Relaxed point defects in ZnIn2SnO6 (R3)

Each is one defect in a periodic cell, named by the atoms that it adds and removes. Nearby atoms may have rearranged, and its site needn't be the most stable one. Unless it was free, the lattice is the bulk crystal's, which may come from another functional.

N in place of one O atom (In12NO35Sn6Zn6, charge +1), loosely relaxed in r2SCAN:
60
Lattice="-2.6992 7.7919 -4.7756 -5.3984 6.2335 4.7756 5.3984 6.2335 4.7756" pbc="T T T"
N -3.24 9.399 -3.391
Sn -2.655 10.997 -2.199
In -2.637 7.821 -1.695
O -1.581 6.187 -0.787
O -1.838 9.574 -0.764
O -4.269 10.818 -0.808
O 1.138 10.842 -0.789
O -1.955 12.343 -0.767
Zn -2.689 4.696 0.003
Zn 0.032 9.346 0.005
Zn 2.558 13.737 -0.03
Zn -2.715 14.043 0.037
O 0.377 1.64 0.138
In 0.05 6.232 0.78
In 2.728 10.835 0.832
In -2.696 10.88 0.834
O 1.986 6.129 1.607
O -0.793 7.997 1.608
O 1.617 9.24 1.613
O -6.103 10.769 1.621
O -3.578 12.631 1.609
O 1.821 12.62 1.6
O -6.413 13.852 1.603
O -1.028 13.957 1.629
O -3.434 15.464 1.611
O 1.873 3.352 1.661
O -1.071 4.679 1.664
O -3.513 6.199 1.743
O -3.774 9.209 1.747
O -0.747 10.807 1.674
Sn -2.548 7.789 2.469
Sn -2.687 17.113 2.546
Sn 2.672 7.781 2.551
Sn -5.372 12.426 2.558
Sn 0.017 12.481 2.556
In -2.684 14.003 3.145
In -2.695 4.66 3.166
In 2.716 4.661 3.164
In -5.454 9.338 3.216
In 0.02 9.385 3.205
O 3.358 9.235 3.923
O 0.8 13.901 3.944
O 3.498 6.428 3.963
O -1.986 6.492 4.009
O 1.082 7.732 3.986
O -2.032 9.134 3.992
O -4.54 11.086 3.986
O 0.86 11.153 3.997
O -1.567 12.406 3.99
O -4.636 13.855 3.957
O -1.844 15.765 3.975
O -1.925 18.472 3.985
Zn -2.678 10.905 4.814
Zn 0 15.565 4.775
In 2.728 7.821 5.572
In -0.007 12.477 5.583
In -2.73 7.781 5.677
O 1.813 9.554 6.394
O -1.029 10.806 6.397
O -0.87 14.194 6.465

N in place of one O atom (In12NO35Sn6Zn6, charge +3), loosely relaxed in r2SCAN:
60
Lattice="-2.6992 7.7919 -4.7756 -5.3984 6.2335 4.7756 5.3984 6.2335 4.7756" pbc="T T T"
Sn -2.55 10.906 -2.215
N -4.356 9.578 -2.052
In -2.466 7.668 -1.486
O -4.539 10.608 -1.005
O -1.49 6.047 -0.751
O 0.76 7.604 -0.8
O -1.837 9.549 -0.786
O -1.997 12.24 -0.764
O 1.103 10.871 -0.733
Zn 0.071 9.31 0.036
Zn -2.734 13.995 -0.022
In 2.689 10.947 0.844
In 0.054 6.207 0.857
In -2.625 10.848 0.877
O -3.42 6.233 1.515
O 1.874 3.256 1.619
O -1.016 4.482 1.64
O -0.873 7.98 1.592
O -3.778 9.26 1.624
O -0.672 10.789 1.615
O -3.585 12.59 1.566
O -1.117 13.879 1.562
O -3.416 15.444 1.623
O 2.01 6.116 1.671
O 1.695 9.282 1.686
O -6.157 10.774 1.689
O 1.865 12.782 1.661
O -6.457 13.917 1.656
Sn 0.011 12.483 2.451
Sn -2.663 7.816 2.557
Sn 2.733 7.787 2.592
Sn -5.328 12.418 2.561
Sn -2.747 17.102 2.59
In -2.744 4.704 3
In 2.707 4.698 3.229
In 0.041 9.375 3.166
In -2.691 14.004 3.152
In -5.356 9.346 3.267
O 0.934 14.601 3.481
O -1.87 6.395 3.927
O 0.898 11.292 3.93
O -4.278 7.706 4.042
O 1.087 7.711 3.953
O -1.916 9.194 3.973
O -4.461 11.113 4.003
O -1.434 12.506 3.99
O -1.889 15.777 3.995
O -1.92 18.505 3.961
O 3.553 6.465 4.093
O 3.484 9.133 4.074
Zn 2.704 10.86 4.719
Zn -2.637 10.903 4.808
Zn -0.198 15.562 5.071
In -2.649 7.736 5.576
In 2.504 7.836 5.604
In -0.025 12.343 5.674
O 1.642 9.669 6.268
O -1.125 10.772 6.429
O -0.827 14.152 6.45
Zn 0.045 12.377 9.448

N in place of one O atom (In12NO35Sn6Zn6, atomic moments summing to 0.7 μB), loosely relaxed in r2SCAN:
60
Lattice="-2.6992 7.7919 -4.7756 -5.3984 6.2335 4.7756 5.3984 6.2335 4.7756" pbc="T T T"
Zn -2.717 7.777 -4.703
N -3.464 9.237 -3.142
Sn -2.689 10.937 -2.211
In -2.668 7.779 -1.591
O -1.578 6.169 -0.779
O 0.747 7.635 -0.786
O -1.841 9.566 -0.769
O -4.292 10.839 -0.79
O 1.11 10.851 -0.779
O -1.955 12.314 -0.785
Zn -2.695 4.681 0.024
Zn -5.398 9.351 0.026
Zn 0.007 9.351 0.031
Zn -2.705 14.017 0.017
In 0.003 6.247 0.832
In -2.695 10.898 0.822
In 2.705 10.892 0.832
O 1.821 3.319 1.633
O -1.072 4.615 1.644
O 1.96 6.141 1.637
O -3.447 6.152 1.648
O -0.905 7.981 1.645
O 1.628 9.245 1.629
O -3.761 9.252 1.649
O -6.127 10.807 1.632
O -0.738 10.811 1.641
O -3.591 12.643 1.631
O -6.443 13.918 1.633
O -1.078 13.916 1.627
O -3.433 15.491 1.643
O 1.812 12.618 1.652
Sn -2.702 7.792 2.59
Sn 2.699 7.79 2.571
Sn -5.386 12.457 2.572
Sn 0.003 12.465 2.57
Sn -2.708 17.151 2.58
In -2.707 4.675 3.175
In 2.703 4.679 3.172
In -5.402 9.349 3.169
In -0.002 9.353 3.172
In -2.698 14.024 3.166
O -1.864 6.445 4.004
O 3.546 6.444 3.982
O -4.312 7.738 4.035
O 1.103 7.731 3.993
O -1.957 9.192 4
O 3.432 9.21 3.971
O -4.553 11.117 3.998
O 0.844 11.124 3.998
O -1.585 12.412 3.996
O 0.75 13.883 3.978
O -1.852 15.798 3.99
O -1.962 18.553 4.003
Zn -2.696 10.909 4.801
In -2.693 7.79 5.618
In 2.653 7.805 5.596
In -0.001 12.467 5.604
O 1.78 9.561 6.409
O -1.065 10.82 6.409
O -0.898 14.215 6.406

N in place of one O atom (In12NO35Sn6Zn6, charge +2, atomic moments summing to 0.7 μB), loosely relaxed in r2SCAN:
60
Lattice="-2.6992 7.7919 -4.7756 -5.3984 6.2335 4.7756 5.3984 6.2335 4.7756" pbc="T T T"
Sn -2.615 11.008 -2.142
In -2.626 7.731 -1.53
O -1.555 6.118 -0.762
O -1.856 9.547 -0.775
O -4.251 10.806 -0.813
O 1.141 10.85 -0.779
O -1.922 12.335 -0.729
Zn 0.034 9.352 0.019
Zn 2.547 13.715 -0.023
Zn -2.737 14.027 0.035
O 0.32 1.683 0.139
In 0.063 6.208 0.787
In 2.715 10.849 0.834
In -2.705 10.886 0.865
N -0.553 1.755 1.218
O 2 6.115 1.598
O -0.8 7.977 1.601
O 1.616 9.249 1.613
O -6.104 10.825 1.587
O -3.592 12.656 1.596
O 1.837 12.676 1.632
O -1.038 13.939 1.635
O -3.4 15.464 1.618
O 1.877 3.34 1.665
O -1.043 4.639 1.68
O -3.494 6.185 1.726
O -3.77 9.199 1.735
O -0.744 10.795 1.664
O -6.486 13.933 1.665
Sn -2.548 7.779 2.479
Sn 2.673 7.777 2.527
Sn -5.376 12.467 2.55
Sn 0.011 12.471 2.555
Sn -2.674 17.117 2.557
In -5.475 9.4 3.125
In -2.68 4.65 3.163
In 2.734 4.667 3.158
In 0.015 9.377 3.198
In -2.682 14.005 3.164
O 3.371 9.213 3.915
O 0.792 13.902 3.947
O 3.51 6.432 3.964
O -2.014 6.485 4.033
O 1.066 7.707 3.956
O -2.032 9.127 3.997
O -4.53 11.088 3.959
O 0.863 11.149 3.989
O -1.563 12.402 3.987
O -4.645 13.861 3.961
O -1.845 15.773 3.981
O -1.91 18.483 3.987
Zn -0.008 15.57 4.749
Zn -2.678 10.904 4.798
Zn 2.698 10.883 4.792
In 2.637 7.785 5.526
In -0.005 12.469 5.588
In -2.677 7.793 5.705
O 1.831 9.539 6.39
O -1.018 10.796 6.398
O -0.871 14.204 6.444

N in place of one O atom (In26NO77Sn13Zn13, charge -1), relaxed in r2SCAN:
130
Lattice="-2.6992 10.9087 4.7756 10.7968 -3.1168 4.7756 8.0976 7.7919 -4.7756" pbc="T T T"
Zn 8.069 7.871 -4.699
N 7.405 9.182 -3.194
O 7.186 6.34 -3.106
O 9.805 7.668 -3.148
Sn 8.083 10.855 -2.263
Sn 5.393 6.223 -2.187
Sn 10.813 6.223 -2.189
In 8.085 7.815 -1.644
O 3.463 2.96 -0.786
O 6.233 4.867 -0.757
O 11.647 4.875 -0.769
O 3.795 6.161 -0.772
O 9.207 6.19 -0.779
O 14.619 6.184 -0.757
O 11.563 7.628 -0.759
O 6.499 10.855 -0.764
O 8.823 12.305 -0.815
O 6.241 14.245 -0.779
O 6.126 7.608 -0.746
O 8.97 9.566 -0.745
Zn 2.701 4.657 0.025
Zn 8.098 4.682 0.014
Zn 13.511 4.685 0.03
Zn 5.408 9.344 0.009
Zn 10.804 9.345 0.022
Zn 8.096 14.011 0.006
In 2.698 1.554 0.826
In 8.101 1.553 0.834
In 5.396 6.232 0.84
In 10.792 6.231 0.835
In 2.705 10.902 0.827
In 8.104 10.901 0.798
In 13.5 10.908 0.833
In 5.407 15.58 0.827
In 16.24 6.227 0.873
O 7.033 -0.099 1.629
O 4.667 1.461 1.642
O 10.062 1.467 1.634
O 1.839 3.319 1.629
O 7.203 3.298 1.643
O 12.587 3.3 1.639
O 9.733 4.578 1.639
O 15.111 4.556 1.639
O 1.96 6.147 1.636
O 7.363 6.136 1.649
O 12.748 6.137 1.65
O 4.493 7.977 1.648
O 15.277 7.993 1.629
O 1.634 9.262 1.643
O 7.037 9.257 1.646
O 12.429 9.262 1.64
O 4.659 10.807 1.644
O 10.057 10.817 1.649
O 15.456 10.824 1.638
O 7.206 12.643 1.639
O 1.813 12.65 1.627
O 12.593 12.65 1.636
O 4.345 13.917 1.633
O 9.733 13.922 1.629
O 7.371 15.479 1.641
O 4.345 4.587 1.65
O 9.904 7.97 1.658
Sn 5.4 3.117 2.576
Sn 10.794 3.113 2.581
Sn 2.691 7.793 2.577
Sn 8.099 7.793 2.58
Sn 13.495 7.791 2.572
Sn 5.406 12.458 2.573
Sn 10.794 12.465 2.576
In 5.412 -0.004 3.176
In 10.795 -0.007 3.174
In 2.685 4.664 3.166
In 8.097 4.676 3.172
In 13.495 4.667 3.17
In 5.399 9.347 3.17
In 16.205 9.346 3.161
In -0.014 9.364 3.186
In 10.797 9.35 3.174
In 2.712 14.019 3.166
In 8.099 14.02 3.165
In 13.493 14.019 3.161
O 14.325 15.778 3.943
O 11.945 -1.609 3.953
O 8.833 -0.136 3.956
O 6.248 1.774 3.996
O 11.639 1.769 3.998
O 3.817 3.06 4.002
O 9.207 3.064 3.998
O 6.144 4.524 3.997
O 11.538 4.523 4.001
O 3.534 6.437 3.994
O 8.942 6.444 4.001
O 14.337 6.44 3.995
O 1.102 7.738 3.999
O 6.508 7.732 3.998
O 11.908 7.734 3.998
O -1.978 9.23 3.998
O 3.443 9.192 3.995
O 8.844 9.195 4.001
O 14.244 9.195 3.995
O 0.866 11.123 3.983
O 6.247 11.116 3.998
O 11.642 11.12 3.997
O 3.818 12.401 3.996
O 9.206 12.408 3.998
O 14.601 12.4 3.986
O 6.144 13.87 3.995
O 11.534 13.872 3.99
Zn 8.105 1.553 4.798
Zn 5.393 6.234 4.791
Zn 10.796 6.237 4.803
Zn 2.705 10.904 4.8
Zn 8.101 10.906 4.802
Zn 13.499 10.907 4.792
In 10.796 3.121 5.616
In 2.696 7.784 5.605
In 8.097 7.792 5.614
In 10.8 12.474 5.608
O 9.728 1.492 6.414
O 9.898 4.871 6.425
O 7.034 6.132 6.394
O 4.652 7.697 6.399
O 10.066 7.7 6.403
O 1.821 9.522 6.428
O 7.197 9.538 6.405
O 9.74 10.823 6.402
O 12.753 12.361 6.417
Sn 10.811 9.357 7.335
Sn 8.095 4.683 7.355
Sn 5.394 9.345 7.354

Ag in place of one In atom (AgIn11O36Sn6Zn6, charge -2), loosely relaxed in r2SCAN:
60
Lattice="-2.6992 7.7919 -4.7756 -5.3984 6.2335 4.7756 5.3984 6.2335 4.7756" pbc="T T T"
O -3.452 9.261 -3.123
Sn -2.698 10.928 -2.208
In -2.705 7.771 -1.621
O -1.597 6.165 -0.755
O 0.74 7.644 -0.799
O -1.86 9.561 -0.808
O -4.289 10.843 -0.784
O 1.109 10.843 -0.806
O -1.975 12.331 -0.736
Zn -2.701 4.679 0.047
Zn -5.377 9.339 0.038
Zn -0.01 9.346 -0.015
Zn -8.019 14.054 0.031
Zn -2.77 14.071 0.05
In -0.011 6.234 0.841
In -2.697 10.891 0.836
In 2.708 10.925 0.809
O 1.714 3.539 1.632
O -1.084 4.567 1.602
O -3.437 6.152 1.636
O 1.955 6.206 1.635
O -0.917 7.979 1.617
O -3.754 9.237 1.615
O 1.646 9.277 1.63
O -6.137 10.786 1.637
O -0.716 10.816 1.59
O 1.757 12.61 1.641
O -6.613 13.735 1.608
O -3.199 15.44 1.622
O -3.595 12.625 1.661
O -1.012 13.9 1.65
Sn 2.708 7.816 2.579
Sn -0.007 12.434 2.597
Sn -5.414 12.464 2.565
Sn -2.692 17.124 2.551
Sn -2.7 7.792 2.7
In -0.001 9.337 3.136
In -2.701 4.67 3.157
In 2.68 4.699 3.178
In -5.39 9.359 3.157
In -2.679 14.018 3.171
O -1.792 6.379 3.887
O -4.38 7.716 3.89
O -1.933 9.297 3.875
O 3.562 6.45 3.994
O 1.129 7.741 3.987
O 3.445 9.205 3.992
O -4.57 11.139 3.985
O 0.842 11.1 4.009
O -1.59 12.396 4.013
O 0.75 13.854 4.001
O -1.835 15.793 4.022
O -1.962 18.526 3.966
Zn -2.717 10.83 4.825
In 2.696 7.772 5.604
In 0.008 12.471 5.631
Ag -2.703 7.802 5.97
O 1.827 9.536 6.407
O -1.056 10.824 6.425
O -0.92 14.22 6.38

Ag in place of one In atom (AgIn11O36Sn6Zn6, atomic moments summing to 1.9 μB), relaxed in r2SCAN:
60
Lattice="-2.6992 7.7919 -4.7756 -5.3984 6.2335 4.7756 5.3984 6.2335 4.7756" pbc="T T T"
Zn -2.695 7.804 -4.76
O -3.442 9.267 -3.173
Sn -2.7 10.896 -2.193
Ag -2.7 7.792 -1.698
O -1.589 6.171 -0.774
O 0.747 7.64 -0.778
O -1.853 9.568 -0.776
O -4.286 10.856 -0.779
O 1.111 10.85 -0.774
O -1.951 12.302 -0.772
Zn -2.704 4.69 0.01
Zn -0.013 9.344 0.012
Zn -5.379 9.351 0.014
Zn -2.7 14.018 0.019
In -0.004 6.238 0.84
In -2.703 10.912 0.843
In 2.711 10.893 0.827
O 1.799 3.305 1.645
O -1.056 4.58 1.647
O -3.435 6.134 1.646
O 1.961 6.136 1.64
O -0.895 7.986 1.644
O -3.769 9.266 1.644
O 1.638 9.254 1.639
O -6.134 10.822 1.646
O -0.736 10.823 1.644
O 1.791 12.637 1.612
O -3.606 12.659 1.642
O -6.445 13.936 1.607
O -1.064 13.931 1.638
O -3.435 15.498 1.641
Sn -2.702 7.796 2.563
Sn 2.7 7.789 2.574
Sn -5.409 12.479 2.586
Sn 0.009 12.476 2.583
Sn -2.697 17.148 2.582
In -2.695 4.679 3.17
In 2.701 4.675 3.172
In -5.402 9.356 3.171
In 0.001 9.353 3.168
In -2.7 14.03 3.168
O 3.542 6.447 3.996
O -1.853 6.455 3.995
O -4.286 7.741 3.991
O 1.105 7.731 3.993
O -1.96 9.211 3.989
O 3.438 9.198 3.997
O -4.563 11.127 4.004
O 0.841 11.12 3.999
O -1.581 12.423 4.002
O 0.739 13.876 4
O -1.845 15.796 3.994
O -1.953 18.55 3.998
Zn -2.699 10.924 4.796
In -2.69 7.813 5.596
In 2.679 7.796 5.603
In 0.007 12.468 5.614
O 1.798 9.54 6.418
O -1.062 10.818 6.417
O -0.897 14.212 6.417

Ag in place of one In atom (AgIn11O36Sn6Zn6, charge +2), loosely relaxed in r2SCAN:
60
Lattice="-2.6992 7.7919 -4.7756 -5.3984 6.2335 4.7756 5.3984 6.2335 4.7756" pbc="T T T"
O -3.451 9.205 -3.111
Sn -2.723 10.925 -2.202
Ag -2.718 7.786 -1.814
O -1.717 6.275 -0.851
O -1.9 9.42 -0.86
O 0.72 7.636 -0.767
O -4.281 10.849 -0.788
O -1.955 12.244 -0.752
O 1.105 10.848 -0.739
Zn -5.372 9.342 0.023
Zn -0.021 9.342 0.045
Zn -2.728 14.003 0.034
In 2.725 10.87 0.826
In 0.006 6.261 0.871
In -2.738 10.911 0.857
O -1.084 4.596 1.62
O -3.446 6.132 1.646
O 1.976 6.122 1.63
O -0.909 7.985 1.647
O -3.79 9.263 1.628
O 1.632 9.257 1.648
O -0.753 10.791 1.613
O -1.074 13.91 1.641
O 1.771 3.303 1.653
O -6.139 10.843 1.66
O -3.62 12.668 1.653
O 1.821 12.676 1.656
O -6.522 13.964 1.667
O -3.458 15.488 1.654
Sn -2.716 7.801 2.563
Sn 2.699 7.786 2.563
Sn -0.027 12.441 2.566
Sn -5.403 12.481 2.598
Sn -2.701 17.135 2.581
In -2.708 4.673 3.172
In 2.693 4.665 3.175
In -0.009 9.336 3.191
In -5.411 9.363 3.166
In -2.713 14.039 3.185
O 0.873 13.905 3.919
O 3.529 6.446 3.997
O -1.889 6.452 4.022
O 1.088 7.694 3.979
O -4.297 7.754 4
O -1.988 9.238 3.978
O 3.437 9.19 4.016
O -4.629 11.15 4.034
O 0.826 11.131 3.985
O -1.551 12.453 4.015
O -1.825 15.79 3.993
O -1.958 18.531 4.009
Zn -2.716 10.944 4.815
Zn 2.668 10.913 4.805
In -2.696 7.847 5.587
In 2.636 7.776 5.588
In 0.003 12.44 5.627
O 1.794 9.535 6.407
O -1.072 10.804 6.431
O -0.886 14.215 6.393
Zn -0.002 12.468 9.405

Ag in place of one In atom (AgIn11O36Sn6Zn6, charge -1, atomic moments summing to 1 μB), loosely relaxed in r2SCAN:
60
Lattice="-2.6992 7.7919 -4.7756 -5.3984 6.2335 4.7756 5.3984 6.2335 4.7756" pbc="T T T"
O -3.452 9.259 -3.127
Sn -2.695 10.909 -2.199
In -2.703 7.788 -1.608
O -1.59 6.174 -0.77
O 0.749 7.646 -0.779
O -1.857 9.562 -0.777
O 1.122 10.841 -0.789
O -4.282 10.854 -0.779
O -1.961 12.327 -0.763
Zn -2.701 4.679 0.033
Zn -5.377 9.348 0.021
Zn 0 9.355 -0.001
Zn -8.057 14.044 0.023
Zn -2.722 14.051 0.069
In -0.01 6.241 0.83
In -2.694 10.91 0.835
In 2.704 10.905 0.819
O -1.055 4.588 1.647
O -3.416 6.13 1.622
O 1.954 6.136 1.636
O -3.763 9.262 1.611
O 1.626 9.254 1.633
O -6.136 10.831 1.636
O -0.73 10.803 1.63
O -6.538 13.883 1.638
O -1.011 13.898 1.645
O -3.231 15.455 1.636
O 1.786 3.343 1.657
O -0.927 7.96 1.659
O -3.588 12.644 1.655
O 1.794 12.623 1.65
Sn -2.737 7.793 2.627
Sn 2.693 7.788 2.572
Sn 0.007 12.439 2.597
Sn -5.399 12.493 2.567
Sn -2.681 17.13 2.56
In -5.422 9.374 3.14
In -2.698 4.675 3.173
In 2.702 4.671 3.183
In -0.013 9.331 3.165
In -2.672 14.033 3.176
O -4.425 7.689 3.813
O -1.869 6.434 4.018
O 3.543 6.444 3.992
O 1.114 7.726 3.984
O -1.971 9.237 3.956
O 3.427 9.203 3.986
O -4.567 11.131 3.992
O 0.834 11.098 4.011
O -1.588 12.4 4.007
O 0.753 13.855 4.009
O -1.825 15.802 4.024
O -1.956 18.538 3.984
Zn -2.715 10.887 4.823
Ag -2.704 7.798 5.634
In 2.693 7.781 5.603
In 0.004 12.475 5.634
O 1.836 9.546 6.413
O -1.054 10.821 6.426
O -0.943 14.225 6.365

Ag in place of one In atom (AgIn11O36Sn6Zn6, charge +1, atomic moments summing to 0.9 μB), loosely relaxed in r2SCAN:
60
Lattice="-2.6992 7.7919 -4.7756 -5.3984 6.2335 4.7756 5.3984 6.2335 4.7756" pbc="T T T"
O -3.44 9.225 -3.12
Sn -2.709 10.919 -2.205
Ag -2.707 7.802 -1.764
O -1.655 6.258 -0.821
O 0.73 7.651 -0.786
O -1.888 9.44 -0.84
O -4.276 10.858 -0.787
O -1.942 12.248 -0.76
O 1.107 10.864 -0.74
Zn -2.717 4.698 0.018
Zn -0.01 9.348 0.032
Zn -5.386 9.356 0.013
Zn -2.704 14.001 0.022
In -0.002 6.262 0.841
In 2.718 10.894 0.833
In -2.72 10.91 0.852
O -6.434 13.933 1.542
O 1.79 3.301 1.648
O -1.064 4.593 1.626
O -3.44 6.134 1.641
O 1.959 6.136 1.646
O -0.897 8.001 1.632
O -3.778 9.27 1.63
O -6.136 10.836 1.65
O -0.738 10.814 1.62
O -3.601 12.667 1.638
O -1.069 13.917 1.633
O -3.436 15.501 1.646
O 1.64 9.267 1.653
O 1.838 12.681 1.71
Sn -2.706 7.803 2.552
Sn 2.697 7.792 2.58
Sn -5.405 12.5 2.565
Sn -0.023 12.463 2.595
Sn -2.698 17.148 2.584
In -2.7 4.683 3.171
In 2.703 4.678 3.17
In -0.004 9.346 3.181
In -5.408 9.369 3.163
In -2.707 14.038 3.174
O 3.546 6.448 4.012
O -1.847 6.46 3.979
O 1.1 7.713 3.991
O -4.285 7.763 3.983
O -1.973 9.227 3.975
O 3.44 9.201 4.019
O 0.827 11.123 4
O -4.608 11.155 4.009
O -1.596 12.423 4.009
O 0.722 13.883 3.99
O -1.847 15.8 3.997
O -1.96 18.545 4.004
Zn -5.371 6.255 4.714
Zn -2.725 10.927 4.801
In -2.676 7.831 5.579
In 2.66 7.788 5.603
In -0.005 12.466 5.624
O 1.802 9.538 6.422
O -1.071 10.814 6.426
O -0.902 14.219 6.42

Mg in place of one Sn atom (In12MgO36Sn5Zn6, charge -2), relaxed in r2SCAN:
60
Lattice="-2.6992 7.7919 -4.7756 -5.3984 6.2335 4.7756 5.3984 6.2335 4.7756" pbc="T T T"
O -3.456 9.255 -3.111
Sn -2.702 10.914 -2.192
In -2.694 7.793 -1.602
O -1.594 6.178 -0.795
O 0.761 7.636 -0.78
O -1.871 9.566 -0.788
O 1.108 10.835 -0.75
O -4.306 10.902 -0.8
O -1.938 12.291 -0.76
Zn 0 0.018 0.01
Zn -2.709 13.997 -0.003
Zn -0.032 9.314 0.062
Zn -5.348 9.37 0.063
In 2.702 10.908 0.846
In -0.039 6.277 0.864
In -2.731 10.854 0.859
O -1.038 4.576 1.629
O -3.398 6.103 1.574
O -0.896 8.03 1.58
O -3.823 9.242 1.582
O -0.753 10.842 1.628
O 1.794 12.655 1.643
O -1.066 13.932 1.643
O 1.804 3.283 1.653
O 1.944 6.145 1.664
O 1.647 9.272 1.666
O -6.152 10.822 1.664
O -3.584 12.633 1.668
O -6.438 13.947 1.652
O -3.454 15.507 1.661
Mg -2.708 7.795 2.51
Sn 2.692 7.803 2.603
Sn -5.395 12.468 2.589
Sn -0.008 12.458 2.592
Sn -2.693 17.143 2.598
In -2.701 4.782 3.142
In -0.101 9.297 3.149
In 2.7 4.658 3.167
In -5.319 9.309 3.164
In -2.696 14.037 3.168
O 3.517 6.432 4.02
O -1.791 6.466 3.982
O -4.311 7.676 3.987
O 1.107 7.745 4.014
O 3.47 9.203 4.011
O -2.01 9.259 3.988
O -4.571 11.133 4.02
O 0.809 11.083 3.974
O -1.581 12.442 4.028
O 0.742 13.87 3.978
O -1.833 15.791 4.016
O -1.952 18.539 4.014
Zn -2.698 10.922 4.785
Zn 2.667 10.931 4.813
In -2.697 7.797 5.46
In 2.695 7.8 5.616
In 0.054 12.482 5.641
O 1.8 9.519 6.439
O -0.926 14.193 6.428
O -1.044 10.838 6.46

Mg in place of one Sn atom (In12MgO36Sn5Zn6), loosely relaxed in r2SCAN:
60
Lattice="-2.6992 7.7919 -4.7756 -5.3984 6.2335 4.7756 5.3984 6.2335 4.7756" pbc="T T T"
O -3.42 9.254 -3.093
Sn -2.692 10.904 -2.15
In -2.718 7.791 -1.618
O -4.31 10.943 -0.792
O 1.14 10.907 -0.783
O -1.574 6.231 -0.747
O 0.715 7.659 -0.702
O -1.856 9.525 -0.719
O -1.911 12.283 -0.735
Zn 0.037 9.456 -0.074
Zn -5.367 9.374 0.032
Zn -2.541 14.01 0.109
In 0.022 6.139 0.824
In 2.694 10.89 0.837
In -2.752 10.896 0.88
O -1.041 4.494 1.577
O -3.438 6.13 1.583
O 1.962 6.162 1.649
O 1.512 9.232 1.64
O -3.871 9.288 1.556
O -0.768 10.731 1.649
O 1.796 12.639 1.631
O -3.614 12.715 1.618
O -1.056 13.937 1.643
O -6.403 13.977 1.603
O -3.482 15.498 1.63
O 1.789 3.331 1.685
O -6.187 10.852 1.678
O -0.993 7.32 2.402
Mg -2.955 7.851 2.51
Sn 2.679 7.829 2.591
Sn -0.015 12.437 2.564
Sn -5.412 12.497 2.572
Sn -2.689 17.153 2.565
In -2.708 4.727 3.018
In 2.715 4.714 3.149
In -5.368 9.339 3.16
In -2.713 14.041 3.193
In -0.079 9.321 3.277
O -1.471 6.552 3.623
O 3.551 6.465 4.002
O -4.294 7.694 4.012
O -2.038 9.236 3.973
O 3.452 9.237 3.977
O -4.537 11.147 3.962
O 0.815 11.113 3.974
O -1.597 12.425 3.982
O 0.721 13.869 3.957
O -1.865 15.8 4.005
O -1.905 18.545 3.982
O 1.156 7.771 4.055
Zn -5.376 6.221 4.758
Zn -2.673 10.929 4.77
Zn 2.663 10.953 4.774
In -2.73 7.897 5.514
In 2.755 7.809 5.615
In 0.017 12.502 5.616
O 1.787 9.509 6.389
O -1.053 10.829 6.408
O -0.945 14.226 6.405

Mg in place of one Sn atom (In12MgO36Sn5Zn6, charge +2), loosely relaxed in r2SCAN:
60
Lattice="-2.6992 7.7919 -4.7756 -5.3984 6.2335 4.7756 5.3984 6.2335 4.7756" pbc="T T T"
Zn -2.69 7.77 -4.716
O -3.373 9.27 -3.116
Sn -2.665 10.931 -2.176
In -2.665 7.81 -1.565
O 0.763 7.631 -0.766
O -1.807 9.586 -0.77
O -4.232 10.749 -0.761
O 1.079 10.796 -0.764
O -1.978 12.363 -0.751
O -1.568 6.185 -0.749
Zn -2.638 4.647 -0.019
Zn -5.362 9.284 0.136
Zn 0.007 9.307 0.127
Zn -2.45 14.023 0.246
In 2.701 10.906 0.848
In -0.004 6.255 0.889
In -2.674 10.936 0.859
O -3.358 6.324 1.383
O -0.798 8.05 1.638
O -3.844 9.389 1.621
O -3.593 12.708 1.594
O -6.399 13.932 1.599
O -3.456 15.419 1.595
O 1.797 3.369 1.659
O -1.129 4.591 1.718
O 1.977 6.141 1.67
O 1.676 9.279 1.699
O -6.153 10.84 1.664
O -0.717 10.817 1.679
O 1.837 12.673 1.657
O -1.009 13.964 1.717
Mg -2.571 8.269 2.455
Sn 2.708 7.787 2.605
Sn -5.376 12.472 2.597
Sn 0.048 12.458 2.596
Sn -2.759 17.079 2.564
O -2.893 6.375 2.702
In 2.711 4.689 3.218
In -5.342 9.336 3.177
In 0.023 9.338 3.243
In -2.679 14.011 3.246
In -2.77 4.34 3.259
O 3.559 6.449 4.036
O 3.495 9.185 4.034
O -4.555 11.126 4.035
O -1.588 12.362 3.992
O 0.76 13.841 4.026
O -1.821 15.804 3.998
O -2.007 18.519 3.983
O -4.27 7.672 4.06
O 1.137 7.722 4.054
O -1.913 9.154 4.093
O 0.879 11.122 4.053
Zn -2.706 10.884 4.818
In 2.767 7.802 5.643
In -2.745 7.877 5.633
In -0.095 12.439 5.592
O 1.753 9.529 6.398
O -0.877 14.189 6.448
O -1.073 10.799 6.454
